Relaxed crystal structures

MnC6O2N10H8 (Aea2), relaxed in r2SCAN+rVV10:
{"group": "Aea2", "cell": {"a": 9.486, "b": 12.083, "c": 8.851}, "sites": [["Mn", "4a", 0, 0, 0.0031], ["C", "8b", 0.0085, 0.1379, 0.4937], ["C", "8b", 0.0331, 0.2488, 0.5613], ["C", "8b", 0.2062, 0.3525, 0.7053], ["O", "8b", 0.0447, 0.1713, 0.0331], ["N", "8b", 0.1482, 0.2561, 0.651], ["N", "8b", 0.1672, 0.4555, 0.6681], ["N", "8b", 0.1575, 0.4592, 0.3218], ["N", "8b", 0.1856, 0.3517, 0.3007], ["N", "8b", 0.2439, 0.0215, 0.7441], ["H", "8b", 0.0526, 0.1397, 0.3794], ["H", "8b", 0.0622, 0.0734, 0.5569], ["H", "8b", 0.1039, 0.3786, -0.014], ["H", "8b", 0.1994, 0.1844, 0.6798]]}

Mn(NH2)2 (P42/nmc), relaxed in r2SCAN+rVV10:
{"group": "P4_2/nmc", "origin": 1, "cell": {"a": 3.489, "c": 9.909}, "sites": [["Mn", "2a", 0, 0, 0], ["N", "4d", 0, 0.5, 0.1191], ["H", "8g", 0, 0.2722, 0.6833]]}

MnNH·NH3 (P21/c), relaxed in r2SCAN+rVV10:
{"group": "P2_1/c", "cell": {"a": 9.039, "b": 5.222, "c": 5.262, "beta": 91.11}, "sites": [["Mn", "4e", 0.0027, 0.2502, 0], ["N", "4e", 0.1018, 0.5019, 0.2536], ["H", "4e", 0.2147, 0.511, 0.2552], ["N", "4e", 0.3817, 0.9155, 0.2512], ["H", "4e", 0.38, 0.8356, 0.4289], ["H", "4e", 0.4583, 0.0584, 0.2543], ["H", "4e", 0.2815, 0.0007, 0.2214]]}

MnNH·NH3 (P21/c), relaxed in r2SCAN+U+rVV10:
{"group": "P2_1/c", "cell": {"a": 8.84, "b": 5.402, "c": 5.429, "beta": 91.63}, "sites": [["Mn", "4e", 0.0028, 0.2505, 0.0001], ["N", "4e", 0.1015, 0.5014, 0.2553], ["H", "4e", 0.2168, 0.5089, 0.257], ["N", "4e", 0.3886, 0.9031, 0.2503], ["H", "4e", 0.3845, 0.833, 0.4251], ["H", "4e", 0.464, 0.0458, 0.2544], ["H", "4e", 0.2857, -0.0198, 0.211]]}

Mn2(NH3)(NH2)N (P-1), relaxed in r2SCAN+rVV10:
{"group": "P-1", "cell": {"a": 3.203, "b": 5.586, "c": 9.204, "alpha": 90.48, "beta": 93.92, "gamma": 91.38}, "sites": [["N", "1a", 0, 0, 0], ["N", "1e", 0.5, 0.5, 0], ["Mn", "2i", 0.0453, 0.3384, 0.1052], ["Mn", "2i", 0.5544, 0.8484, 0.1179], ["N", "2i", -0.0498, 0.3581, 0.3312], ["N", "2i", 0.5415, 0.8118, 0.3385], ["H", "2i", 0.1934, 0.3575, 0.4082], ["H", "2i", 0.7891, 0.5174, 0.345], ["H", "2i", 0.7571, 0.2169, 0.3515], ["H", "2i", 0.7014, 0.9185, 0.4142], ["H", "2i", 0.2478, 0.7945, 0.3728]]}

Mn(NH2)2 (I-42d), relaxed in r2SCAN+rVV10:
{"group": "I-42d", "cell": {"a": 5.533, "c": 8.518}, "sites": [["Mn", "4a", 0, 0, 0], ["N", "8d", 0.2127, 0.25, 0.125], ["H", "16e", 0.3263, 0.3256, 0.0448]]}

Mn(NH2)2 (P42/nmc), relaxed in r2SCAN+rVV10:
{"group": "P4_2/nmc", "origin": 1, "cell": {"a": 7.084, "c": 9.6}, "sites": [["Mn", "8g", 0, 0.2526, 0.1203], ["N", "4c", 0, 0, 0.2422], ["N", "4d", 0, 0.5, 0.2454], ["N", "8f", 0.2456, 0.2456, 0], ["H", "8g", 0, 0.1133, 0.6922], ["H", "8g", 0, 0.3866, 0.8107], ["H", "16h", 0.3598, 0.256, 0.0639]]}

Mn(NH2)2 (P42/nmc), relaxed in r2SCAN+U+rVV10:
{"group": "P4_2/nmc", "origin": 1, "cell": {"a": 7.141, "c": 9.684}, "sites": [["Mn", "8g", 0, 0.2521, 0.1244], ["N", "4c", 0, 0, 0.2454], ["N", "4d", 0, 0.5, 0.2485], ["N", "8f", 0.2432, 0.2432, 0], ["H", "8g", 0, 0.1123, 0.6896], ["H", "8g", 0, 0.3875, 0.8132], ["H", "16h", 0.358, 0.2523, 0.0618]]}
